Crystal record: Li5InO4 (P2/m)

The starting structure is a guess, made by putting other elements into another crystal's structure, and relaxing or resizing it with learned potentials.

Method
We optimised the atoms and lattice with plane-wave HSE06 in VASP, keeping the symmetry. We then ran G0W0@r2SCAN (VASP) on the result. For comparison we relaxed it with r2SCAN (VASP).

Computing times, on virtual CPUs of a shared AMD EPYC server
Method | k-points | One run
HSE06 (VASP) | 3×5×3 | 4.5 min on 12 CPUs
r2SCAN (VASP) | 5×9×5 | 3 min on 1 CPU
TPSS (VASP) | 5×9×5 | 3.6 min on 2 CPUs
MS-PBEl (VASP) | 5×9×5 | 4.8 min on 1 CPU
DD-r2SCANH (VASP) | 3×5×3 | 4.3 min on 8 CPUs
G0W0@r2SCAN (VASP) | 3×5×3 | 8.3 min on 16 CPUs
evGW0@r2SCAN (VASP) | 2×4×2 | 10 min on 16 CPUs
G0W0+BSE (VASP) | 5×9×5 | 18 min on 16 CPUs
One run is the wall time to compute the 10-atom cell from scratch, at fixed geometry with those k-points, plus any analysis of its bands, orbitals and charges, which differs between methods. One run of DD-r2SCANH (VASP) leaves out the run for its permittivity. Semilocal runs correct the energies, forces and stresses of HSE06 (VASP) for a coarse k-mesh, and a single run's time leaves them out. The time of a method with +BSE in its name includes its semilocal bands and screening, but not the run whose gap it borrows.

The G0W0@r2SCAN gap is rough, as its basis and k-mesh aren't fully converged. The HSE06 k-mesh is coarse, which can put its gap about 0.05 eV off.

Properties
Property | Method and value
Band gap (eV) | HSE06 gives 5.03, G0W0@r2SCAN gives 5.68, r2SCAN gives 4.05
Formation energy (eV/atom) | HSE06 gives −1.874, r2SCAN gives −2.022
Volume per atom (Å³) | HSE06 gives 9.10, r2SCAN gives 9.12
Harmonic-mean electron mass (m_e) | r2SCAN gives 0.549

In HSE06 the gap is indirect; the conduction edge is mainly In s and O s. The self-consistent evGW0@r2SCAN in the program VASP gives a band gap of 6.00 eV. Excitons were added by the Bethe-Salpeter equation (G0W0+BSE, in VASP), on r2SCAN bands moved rigidly to the gap of G0W0@r2SCAN. In tests, such excitons' binding energies lay 10 to 90% above those of published calculations. The ions are held still. In a polar crystal their screening weakens the real binding, at times severalfold if it is well under 1 eV. The equation's k-mesh and limited bands can put its refractive index 5% off, or 10% near the absorption edge. Too narrow a borrowed gap puts the excitons too low by as much, and an index too high. In G0W0+BSE, the lowest direct exciton's binding energy is 0.81 eV, the lowest bright exciton's energy is 5.04 eV and the mean refractive index at 589 nm is 1.84. The binding energy counts from the smallest direct gap, and that exciton is bright.

Stability
At 0 K, PBEsol in the program VASP finds it unstable, with imaginary vibration at the zone centre (down to 78i cm⁻¹).

Structure
The crystal is monoclinic, P2/m (No. 10), with a = 5.212 Å, b = 3.232 Å, c = 5.407 Å, β = 92.1°. Its sites are Li 1a (0, 0, 0), 2m (0.616, 0, 0.320), 2n (0.350, 1/2, 0.149); O 2m (0.235, 0, 0.331), 2n (0.740, 1/2, 0.184); In 1f (0, 1/2, 1/2). In has 6 O at 2.14 to 2.24 Å.